Relaxed crystal structures

Pr10Ge6O27 (P1), relaxed in r2SCAN:
{"group": "P1", "cell": {"a": 9.674, "b": 9.88, "c": 7.23, "alpha": 87.32, "beta": 91.48, "gamma": 119.59}, "sites": [["Pr", "1a", 0.3333, 0.6667, 0], ["Pr", "1a", 0.3044, 0.5909, 0.4971], ["Pr", "1a", 0.6012, 0.247, -0.0016], ["Pr", "1a", 0.6391, 0.3206, 0.4959], ["Pr", "1a", 0.175, 0.9425, 0.2174], ["Pr", "1a", -0.0147, 0.1932, 0.25], ["Pr", "1a", 0.716, 0.7049, 0.2714], ["Pr", "1a", 0.7636, -0.0249, 0.7764], ["Pr", "1a", 0.9592, 0.7203, 0.7439], ["Pr", "1a", 0.2258, 0.2092, 0.7252], ["Ge", "1a", 0.3673, 0.3332, 0.2513], ["Ge", "1a", 0.5984, -0.0157, 0.2871], ["Ge", "1a", 0.9493, 0.5572, 0.2404], ["Ge", "1a", 0.5778, 0.5874, 0.7775], ["Ge", "1a", 0.342, 0.9297, 0.7067], ["Ge", "1a", -0.0096, 0.3561, 0.755], ["O", "1a", 0.2705, 0.4444, 0.2016], ["O", "1a", 0.4961, 0.7796, 0.2839], ["O", "1a", 0.1551, 0.6439, 0.2558], ["O", "1a", 0.6663, 0.4698, 0.7888], ["O", "1a", 0.4429, 0.1342, 0.7106], ["O", "1a", 0.7847, 0.2712, 0.7414], ["O", "1a", 0.5795, 0.4187, 0.1978], ["O", "1a", 0.4852, 0.0791, 0.2992], ["O", "1a", 0.8414, 0.3556, 0.2155], ["O", "1a", 0.3687, 0.4999, 0.7917], ["O", "1a", 0.4554, 0.8351, 0.7009], ["O", "1a", 0.0996, 0.5572, 0.7839], ["O", "1a", 0.3235, 0.2034, 0.0464], ["O", "1a", 0.684, 0.0458, 0.0641], ["O", "1a", 0.9179, 0.6758, 0.0775], ["O", "1a", 0.2167, 0.1656, 0.382], ["O", "1a", 0.7487, 0.0578, 0.453], ["O", "1a", 0.8666, 0.5848, 0.4446], ["O", "1a", 0.6929, 0.7319, 0.608], ["O", "1a", 0.1922, 0.8544, 0.5408], ["O", "1a", 0.0744, 0.3315, 0.5515], ["O", "1a", 0.6204, 0.7174, 0.9623], ["O", "1a", 0.2503, 0.8676, 0.9275], ["O", "1a", 0.0199, 0.2338, 0.914], ["O", "1a", -0.0663, -0.0582, 0.2245], ["O", "1a", -0.002, -0.0331, 0.7541], ["O", "1a", 0.4477, 0.4286, 0.4846]]}

Bi10Ge4O23 (P1), relaxed in r2SCAN:
{"group": "P1", "cell": {"a": 19.164, "b": 5.52, "c": 5.472, "alpha": 89.64, "beta": 90.24, "gamma": 100.09}, "sites": [["Bi", "1a", 0.143, 0.291, 0.25], ["Bi", "1a", 0.1458, 0.8576, 0.751], ["Bi", "1a", 0.279, 0.879, 0.2517], ["Bi", "1a", 0.2806, 0.4452, 0.7516], ["Bi", "1a", 0.5588, 0.0368, 0.2625], ["Bi", "1a", 0.5613, 0.5841, 0.7464], ["Bi", "1a", 0.6994, 0.6071, 0.2313], ["Bi", "1a", 0.6906, 0.1434, 0.7467], ["Bi", "1a", 0.8463, 0.134, 0.2233], ["Bi", "1a", 0.8699, 0.7549, 0.7374], ["Ge", "1a", 0.0044, 0.6846, 0.1942], ["Ge", "1a", 0.0038, 0.3175, 0.6999], ["Ge", "1a", 0.4204, 0.43, 0.2012], ["Ge", "1a", 0.4183, 0.0589, 0.701], ["O", "1a", -0.0024, 0.5751, 0.5052], ["O", "1a", 0.0078, 0.4219, 0.0064], ["O", "1a", 0.0866, 0.8715, 0.1598], ["O", "1a", 0.0806, 0.2071, 0.6403], ["O", "1a", 0.9287, 0.8003, 0.1254], ["O", "1a", 0.9219, 0.1235, 0.6666], ["O", "1a", 0.2141, 0.6377, 0.9701], ["O", "1a", 0.2131, 0.6038, 0.4719], ["O", "1a", 0.2102, 0.1342, 0.9717], ["O", "1a", 0.21, 0.1015, 0.4727], ["O", "1a", 0.3423, 0.538, 0.1433], ["O", "1a", 0.3385, 0.8627, 0.6543], ["O", "1a", 0.4151, 0.3227, 0.5105], ["O", "1a", 0.42, 0.1652, 0.0101], ["O", "1a", 0.5024, 0.6149, 0.1639], ["O", "1a", 0.4974, 0.9612, 0.644], ["O", "1a", 0.6291, 0.3728, 0.9604], ["O", "1a", 0.627, 0.3491, 0.483], ["O", "1a", 0.6264, 0.8699, 0.9721], ["O", "1a", 0.6265, 0.8567, 0.4929], ["O", "1a", 0.796, 0.8784, 0.96], ["O", "1a", 0.7538, 0.2903, 0.184], ["O", "1a", 0.7979, 0.8666, 0.471]]}

Bi10Ge4O23 (P1), relaxed in r2SCAN:
{"group": "P1", "cell": {"a": 5.478, "b": 11.057, "c": 18.925, "alpha": 98.39, "beta": 91.11, "gamma": 90.01}, "sites": [["Bi", "1a", 0, 0, 0], ["Bi", "1a", 0.001, 0.4984, 0.9991], ["Bi", "1a", 0.0079, 0.2843, 0.1365], ["Bi", "1a", 0.011, 0.7824, 0.1357], ["Bi", "1a", 0.0419, 0.8446, 0.4205], ["Bi", "1a", 0.3548, 0.1476, 0.4223], ["Bi", "1a", 0.4442, 0.916, 0.5819], ["Bi", "1a", 0.4678, 0.4144, 0.5798], ["Bi", "1a", 0.4899, 0.7045, 0.7173], ["Bi", "1a", 0.4943, 0.2056, 0.7168], ["Bi", "1a", 0.4998, 0.2816, 0.9996], ["Bi", "1a", 0.5012, 0.7831, 0.9995], ["Bi", "1a", 0.5081, 0.0661, 0.1366], ["Bi", "1a", 0.5107, 0.5667, 0.1355], ["Bi", "1a", 0.5417, 0.6478, 0.4203], ["Bi", "1a", 0.855, 0.3449, 0.4221], ["Bi", "1a", 0.9443, 0.6572, 0.5812], ["Bi", "1a", 0.9674, 0.157, 0.5806], ["Bi", "1a", 0.9908, 0.9341, 0.7181], ["Bi", "1a", 0.994, 0.436, 0.7162], ["Ge", "1a", 0.4381, 0.0139, 0.8589], ["Ge", "1a", 0.4393, 0.5127, 0.8583], ["Ge", "1a", 0.4641, 0.3698, 0.2774], ["Ge", "1a", 0.4677, 0.866, 0.2761], ["Ge", "1a", 0.9383, 0.1983, 0.8581], ["Ge", "1a", 0.9392, 0.6976, 0.8591], ["Ge", "1a", 0.9641, 0.0507, 0.2774], ["Ge", "1a", 0.9678, 0.5538, 0.2761], ["O", "1a", 0.1548, 0.2822, 0.4882], ["O", "1a", 0.1954, 0.5448, 0.6459], ["O", "1a", 0.1952, 0.045, 0.6493], ["O", "1a", 0.2056, 0.2948, 0.6491], ["O", "1a", 0.2084, 0.0162, 0.4952], ["O", "1a", 0.2137, 0.803, 0.6497], ["O", "1a", 0.2216, 0.1496, 0.0707], ["O", "1a", 0.2247, 0.3982, 0.0659], ["O", "1a", 0.2251, 0.8989, 0.0657], ["O", "1a", 0.2271, 0.6494, 0.0689], ["O", "1a", 0.2472, 0.1461, 0.8586], ["O", "1a", 0.2481, 0.6454, 0.8601], ["O", "1a", 0.2503, 0.7414, 0.4854], ["O", "1a", 0.2715, 0.9947, 0.2733], ["O", "1a", 0.2745, 0.5009, 0.277], ["O", "1a", 0.3808, 0.9209, 0.7784], ["O", "1a", 0.3878, 0.4238, 0.7762], ["O", "1a", 0.3914, 0.4551, 0.9372], ["O", "1a", 0.3948, 0.9603, 0.9391], ["O", "1a", 0.4013, 0.2716, 0.1995], ["O", "1a", 0.4153, 0.7709, 0.1962], ["O", "1a", 0.424, 0.8108, 0.3561], ["O", "1a", 0.4554, 0.319, 0.3598], ["O", "1a", 0.6548, 0.2436, 0.4883], ["O", "1a", 0.6933, 0.061, 0.6464], ["O", "1a", 0.697, 0.5605, 0.6487], ["O", "1a", 0.7062, 0.3119, 0.649], ["O", "1a", 0.7085, 0.5129, 0.4949], ["O", "1a", 0.7133, 0.8029, 0.6496], ["O", "1a", 0.7221, 0.1676, 0.0706], ["O", "1a", 0.7245, 0.4158, 0.0652], ["O", "1a", 0.7253, 0.9165, 0.0664], ["O", "1a", 0.7266, 0.6669, 0.0691], ["O", "1a", 0.747, 0.0659, 0.8581], ["O", "1a", 0.7482, 0.5657, 0.8606], ["O", "1a", 0.7505, 0.783, 0.4855], ["O", "1a", 0.7716, 0.4238, 0.2736], ["O", "1a", 0.7744, 0.9193, 0.2765], ["O", "1a", 0.8839, 0.747, 0.7775], ["O", "1a", 0.8851, 0.2495, 0.7771], ["O", "1a", 0.8923, 0.2923, 0.9381], ["O", "1a", 0.894, 0.7941, 0.9382], ["O", "1a", 0.9012, 0.1108, 0.1997], ["O", "1a", 0.9157, 0.6082, 0.1959], ["O", "1a", 0.9235, 0.6497, 0.3558], ["O", "1a", 0.9553, 0.142, 0.36]]}

Bi10Ge4O23 (P1), relaxed in HSEsol:
{"group": "P1", "cell": {"a": 19.007, "b": 5.462, "c": 5.428, "alpha": 89.66, "beta": 90.26, "gamma": 99.99}, "sites": [["Bi", "1a", 0.143, 0.291, 0.25], ["Bi", "1a", 0.1458, 0.8597, 0.751], ["Bi", "1a", 0.2791, 0.8786, 0.2518], ["Bi", "1a", 0.2807, 0.4468, 0.7516], ["Bi", "1a", 0.5588, 0.0345, 0.2634], ["Bi", "1a", 0.5616, 0.5841, 0.7459], ["Bi", "1a", 0.6994, 0.604, 0.2304], ["Bi", "1a", 0.6906, 0.1417, 0.7474], ["Bi", "1a", 0.8461, 0.1312, 0.2212], ["Bi", "1a", 0.8702, 0.7543, 0.7361], ["Ge", "1a", 0.0044, 0.6865, 0.1915], ["Ge", "1a", 0.0038, 0.3174, 0.697], ["Ge", "1a", 0.4205, 0.4311, 0.1989], ["Ge", "1a", 0.4184, 0.0584, 0.6986], ["O", "1a", -0.0023, 0.5749, 0.5013], ["O", "1a", 0.0081, 0.4246, 0.0024], ["O", "1a", 0.0863, 0.8758, 0.1561], ["O", "1a", 0.0806, 0.2051, 0.6368], ["O", "1a", 0.9287, 0.8036, 0.1215], ["O", "1a", 0.9221, 0.1214, 0.6641], ["O", "1a", 0.2148, 0.6409, 0.9685], ["O", "1a", 0.2138, 0.6033, 0.4704], ["O", "1a", 0.2096, 0.1364, 0.9703], ["O", "1a", 0.2094, 0.1, 0.4713], ["O", "1a", 0.3427, 0.5419, 0.1398], ["O", "1a", 0.3388, 0.8602, 0.6511], ["O", "1a", 0.415, 0.3214, 0.5069], ["O", "1a", 0.4204, 0.1669, 0.0065], ["O", "1a", 0.5026, 0.6172, 0.162], ["O", "1a", 0.4974, 0.9586, 0.6403], ["O", "1a", 0.6298, 0.374, 0.9581], ["O", "1a", 0.6277, 0.3477, 0.4825], ["O", "1a", 0.626, 0.8698, 0.9708], ["O", "1a", 0.6262, 0.8553, 0.4933], ["O", "1a", 0.7961, 0.8763, 0.9584], ["O", "1a", 0.7538, 0.2892, 0.1793], ["O", "1a", 0.7985, 0.8648, 0.469]]}

Bi8Ge3O18 (Cc), relaxed in r2SCAN:
{"group": "Cc", "cell": {"a": 58.01, "b": 5.518, "c": 5.439, "beta": 92.1}, "sites": [["Bi", "4a", 0.0453, 0.2185, 0.25], ["Bi", "4a", 0.0895, 0.7182, 0.2684], ["Bi", "4a", 0.1807, 0.7185, 0.304], ["Bi", "4a", 0.2249, 0.2184, 0.3214], ["Bi", "4a", 0.3162, 0.2156, 0.3399], ["Bi", "4a", 0.3609, 0.7161, 0.3135], ["Bi", "4a", 0.4098, 0.2605, 0.2165], ["Bi", "4a", 0.4541, 0.7467, 0.2236], ["Ge", "4a", -0.0003, 0.6852, 0.1859], ["Ge", "4a", 0.1351, 0.1858, 0.2389], ["Ge", "4a", 0.2705, 0.6863, 0.2921], ["O", "4a", 0.0003, 0.5843, 0.4993], ["O", "4a", 0.1351, 0.0813, 0.5501], ["O", "4a", 0.2706, 0.5811, 0.6034], ["O", "4a", 0.0253, 0.8371, 0.1421], ["O", "4a", 0.1092, 0.3327, 0.1784], ["O", "4a", 0.1611, 0.3325, 0.1987], ["O", "4a", 0.2445, 0.832, 0.2317], ["O", "4a", 0.2965, 0.8334, 0.2519], ["O", "4a", 0.473, 0.3168, 0.1259], ["O", "4a", 0.068, 0.5157, 0.9822], ["O", "4a", 0.0668, 0.0161, 0.9804], ["O", "4a", 0.2023, 0.5157, 1.0343], ["O", "4a", 0.2034, 0.0156, 1.0348], ["O", "4a", 0.3388, 0.4979, 1.0864], ["O", "4a", 0.3379, -0.0064, 1.0898], ["O", "4a", 0.4329, -0.0139, 0.9331], ["O", "4a", 0.4314, 0.4917, 0.9247], ["O", "4a", 0.3849, 0.6262, 0.0003]]}

Zr2GeO6 (P2/c), relaxed in r2SCAN:
{"group": "P2/c", "cell": {"a": 5.003, "b": 15.688, "c": 4.944, "beta": 89.62}, "sites": [["Ge", "2e", 0, 0.0833, 0.25], ["Ge", "2f", 0.5, 0.2461, 0.25], ["Zr", "2f", 0.5, 0.9173, 0.25], ["Zr", "2e", 0, 0.7515, 0.25], ["Zr", "2e", 0, 0.4139, 0.25], ["Zr", "2f", 0.5, 0.5827, 0.25], ["O", "4g", 0.1712, 0.1385, 0.5136], ["O", "4g", 0.7348, 0.0277, 0.4183], ["O", "4g", 0.6746, 0.1917, 0.5113], ["O", "4g", 0.2746, 0.3081, 0.4465], ["O", "4g", 0.8006, 0.354, 0.5584], ["O", "4g", 0.2555, 0.4808, 0.4905]]}

Bi8Ge3O18 (P1), relaxed in r2SCAN:
{"group": "P1", "cell": {"a": 7.122, "b": 6.681, "c": 10.22, "alpha": 82.06, "beta": 87.52, "gamma": 105.07}, "sites": [["Bi", "1a", 0.4545, 0.7273, 0.0909], ["Bi", "1a", 0.916, 0.3697, 0.1712], ["Bi", "1a", 0.3422, 0.186, 0.2888], ["Bi", "1a", 0.8534, 0.7865, 0.3574], ["Bi", "1a", 0.154, 0.0901, 0.6172], ["Bi", "1a", 0.6414, 0.8128, 0.6764], ["Bi", "1a", 0.1033, 0.506, 0.7828], ["Bi", "1a", 0.4719, 0.3066, 0.9102], ["Ge", "1a", 0.0044, -0.0098, -0.0378], ["Ge", "1a", 0.3198, 0.6539, 0.4313], ["Ge", "1a", 0.7553, 0.3137, 0.5441], ["O", "1a", 0.0451, 0.1285, 0.2479], ["O", "1a", 0.2773, 0.2982, 0.7546], ["O", "1a", 0.9549, 1.2425, 0.9477], ["O", "1a", 0.2544, 1.0383, 0.0071], ["O", "1a", 0.3666, 0.6943, 0.5972], ["O", "1a", 0.5139, 0.7863, 0.3125], ["O", "1a", 0.1733, 0.5871, 0.1895], ["O", "1a", 0.2886, 0.3811, 0.4319], ["O", "1a", 0.7646, 0.3584, 0.3694], ["O", "1a", 0.5612, 0.1189, 0.6357], ["O", "1a", 0.9734, 0.3108, 0.6257], ["O", "1a", 0.737, 0.5673, 0.5677], ["O", "1a", 0.8404, -0.021, 0.5126], ["O", "1a", 0.1458, 0.7959, 0.4184], ["O", "1a", 0.9931, 0.9039, 0.8042], ["O", "1a", 0.8373, 0.8001, 0.0717], ["O", "1a", 0.4911, 0.4111, 0.122], ["O", "1a", 0.3638, 0.5799, 0.9048]]}

Bi8Ge3O18 (P1), relaxed in r2SCAN:
{"group": "P1", "cell": {"a": 29.269, "b": 5.553, "c": 5.43, "alpha": 90.56, "beta": 90.11, "gamma": 97.49}, "sites": [["Bi", "1a", 0.0906, 0.264, 0.25], ["Bi", "1a", 0.091, 0.8291, 0.7489], ["Bi", "1a", 0.179, 0.8242, 0.2519], ["Bi", "1a", 0.1784, 0.389, 0.7502], ["Bi", "1a", 0.3604, 0.9496, 0.2548], ["Bi", "1a", 0.3608, 0.5151, 0.7534], ["Bi", "1a", 0.4485, 0.5116, 0.2551], ["Bi", "1a", 0.4487, 0.0769, 0.7547], ["Bi", "1a", 0.6285, 0.6168, 0.2692], ["Bi", "1a", 0.6334, 0.1689, 0.7345], ["Bi", "1a", 0.7171, 0.1647, 0.2295], ["Bi", "1a", 0.7234, 0.6978, 0.7741], ["Bi", "1a", 0.8174, 0.6225, 0.1871], ["Bi", "1a", 0.8225, 0.1596, 0.7305], ["Bi", "1a", 0.9105, 0.1417, 0.2572], ["Bi", "1a", 0.9071, 0.6876, 0.7284], ["Ge", "1a", -0.0007, 0.6717, 0.2021], ["Ge", "1a", 0.0002, 0.3015, 0.7005], ["Ge", "1a", 0.2695, 0.3564, 0.2062], ["Ge", "1a", 0.2696, 0.9858, 0.7041], ["Ge", "1a", 0.5398, 1.0411, 0.2112], ["Ge", "1a", 0.5389, 0.6723, 0.7078], ["O", "1a", -0.0003, 0.5668, 0.5138], ["O", "1a", -0.0006, 0.4033, 0.0134], ["O", "1a", 0.2694, 0.2509, 0.5166], ["O", "1a", 0.2693, 0.0899, 0.0164], ["O", "1a", 0.5365, 0.9364, 0.5225], ["O", "1a", 0.54, 0.7734, 0.0217], ["O", "1a", 0.0511, 0.8534, 0.1514], ["O", "1a", 0.0519, 0.1903, 0.6518], ["O", "1a", 0.2178, 0.4676, 0.1553], ["O", "1a", 0.2179, 0.8023, 0.6524], ["O", "1a", 0.3212, 0.5385, 0.1569], ["O", "1a", 0.3214, 0.875, 0.6552], ["O", "1a", 0.4889, 0.1578, 0.1518], ["O", "1a", 0.4875, 0.4854, 0.6592], ["O", "1a", 0.5929, 0.2131, 0.1775], ["O", "1a", 0.5911, 0.5688, 0.6481], ["O", "1a", 0.9471, 0.7769, 0.1574], ["O", "1a", 0.9485, 0.1189, 0.6423], ["O", "1a", 0.1354, 0.5945, 0.9713], ["O", "1a", 0.1357, 0.5629, 0.4716], ["O", "1a", 0.1339, 0.0933, 0.9714], ["O", "1a", 0.1337, 0.0614, 0.4717], ["O", "1a", 0.4038, 0.7786, 0.9769], ["O", "1a", 0.4034, 0.7464, 0.4758], ["O", "1a", 0.4054, 0.2808, 0.9756], ["O", "1a", 0.4056, 0.2485, 0.4749], ["O", "1a", 0.6772, 0.9596, 0.9596], ["O", "1a", 0.672, 0.9367, 0.4662], ["O", "1a", 0.6778, 0.4429, 0.9831], ["O", "1a", 0.6735, 0.4268, 0.4866], ["O", "1a", 0.8655, 0.3871, 0.9767], ["O", "1a", 0.8672, 0.3798, 0.4845], ["O", "1a", 0.8613, 0.8809, 0.9654], ["O", "1a", 0.8658, 0.8836, 0.4637], ["O", "1a", 0.7617, 0.8698, 0.1149], ["O", "1a", 0.7773, 0.4439, 0.8443]]}
